Relaxed structures: R-3m Bi2Se3(0001) on P3121 Te(10-10)

7 cells of Bi2Se3(0001) on 4 of Te(10-10), with [10-10] along [1-21-3]; the film is strained by +4.0% and −2.0% in the plane and −0.8% along its normal. The learned potential PET-MAD placed the film on the substrate, for up to three pairs of terminations. DFT then relaxed up to 6 Å on each side of the interface, with the rest of the substrate held and the rest of the film rigid, and the same atoms of each slab alone.

The strained slab of R-3m Bi2Se3(0001) alone (42 Bi and 63 Se atoms), relaxed in r2SCAN+rVV10:
105
Lattice="4.4666 5.9503 0 -13.3997 5.9503 0 0 0 40.32" pbc="T T F"
Se 0.501 1.354 7.093
Se -2.69 3.902 7.095
Se -9.707 4.755 7.093
Se 1.138 5.606 7.095
Se -5.88 6.457 7.093
Se -2.051 8.154 7.094
Se -9.071 9.005 7.092
Bi -1.876 1.625 8.61
Bi 1.951 3.327 8.608
Bi -5.069 4.178 8.608
Bi -1.239 5.876 8.609
Bi -8.258 6.727 8.607
Bi -4.429 8.428 8.608
Bi -7.62 10.976 8.609
Se -0.444 3.583 10.529
Se -7.464 4.434 10.531
Se 3.384 5.282 10.53
Se -3.635 6.134 10.529
Se -10.653 6.984 10.53
Se 0.193 7.835 10.53
Se -6.826 8.682 10.53
Bi 0.338 1.289 12.43
Bi -2.852 3.839 12.43
Bi -9.871 4.689 12.43
Bi 0.977 5.539 12.43
Bi -6.042 6.389 12.43
Bi -2.214 8.089 12.43
Bi -9.233 8.94 12.43
Se -2.032 1.561 13.966
Se 1.797 3.261 13.966
Se -5.222 4.111 13.966
Se -1.394 5.811 13.966
Se -8.413 6.661 13.966
Se -4.584 8.361 13.966
Se -7.775 10.911 13.966
Se -0.445 3.584 16.703
Se -7.464 4.434 16.703
Se 3.383 5.284 16.703
Se -3.636 6.134 16.703
Se -10.655 6.984 16.703
Se 0.193 7.834 16.703
Se -6.826 8.684 16.703
Bi 0.376 1.309 18.239
Bi -2.815 3.859 18.239
Bi -9.834 4.71 18.239
Bi 1.014 5.56 18.239
Bi -6.005 6.41 18.239
Bi -2.177 8.11 18.239
Bi -9.196 8.96 18.239
Se -1.983 1.58 20.16
Se 1.846 3.28 20.16
Se -5.173 4.13 20.16
Se -1.345 5.83 20.16
Se -8.364 6.68 20.16
Se -4.535 8.381 20.16
Se -7.725 10.931 20.16
Bi -0.512 3.556 22.084
Bi -7.531 4.406 22.084
Bi 3.316 5.256 22.084
Bi -3.703 6.106 22.084
Bi -10.722 6.956 22.084
Bi 0.126 7.806 22.084
Bi -6.893 8.656 22.084
Se 0.308 1.278 23.621
Se -2.883 3.828 23.621
Se -9.902 4.678 23.621
Se 0.946 5.528 23.621
Se -6.073 6.378 23.621
Se -2.245 8.078 23.621
Se -9.263 8.928 23.621
Se -1.934 1.6 26.358
Se 1.894 3.3 26.358
Se -5.125 4.15 26.358
Se -1.296 5.85 26.358
Se -8.315 6.7 26.358
Se -4.487 8.4 26.358
Se -7.677 10.951 26.358
Bi -0.475 3.576 27.894
Bi -7.494 4.426 27.894
Bi 3.353 5.276 27.894
Bi -3.666 6.126 27.894
Bi -10.684 6.976 27.894
Bi 0.163 7.826 27.894
Bi -6.856 8.676 27.894
Se 0.318 1.282 29.789
Se -2.872 3.833 29.789
Se -9.891 4.683 29.789
Se 0.956 5.533 29.789
Se -6.062 6.383 29.789
Se -2.234 8.083 29.789
Se -9.253 8.933 29.789
Bi -2.08 1.544 31.712
Bi 1.748 3.245 31.712
Bi -5.271 4.095 31.712
Bi -1.442 5.795 31.712
Bi -8.461 6.645 31.712
Bi -4.633 8.345 31.712
Bi -7.823 10.895 31.712
Se -0.625 3.517 33.228
Se -7.644 4.367 33.228
Se 3.203 5.217 33.228
Se -3.816 6.067 33.228
Se -10.835 6.917 33.228
Se 0.013 7.767 33.228
Se -7.006 8.617 33.228
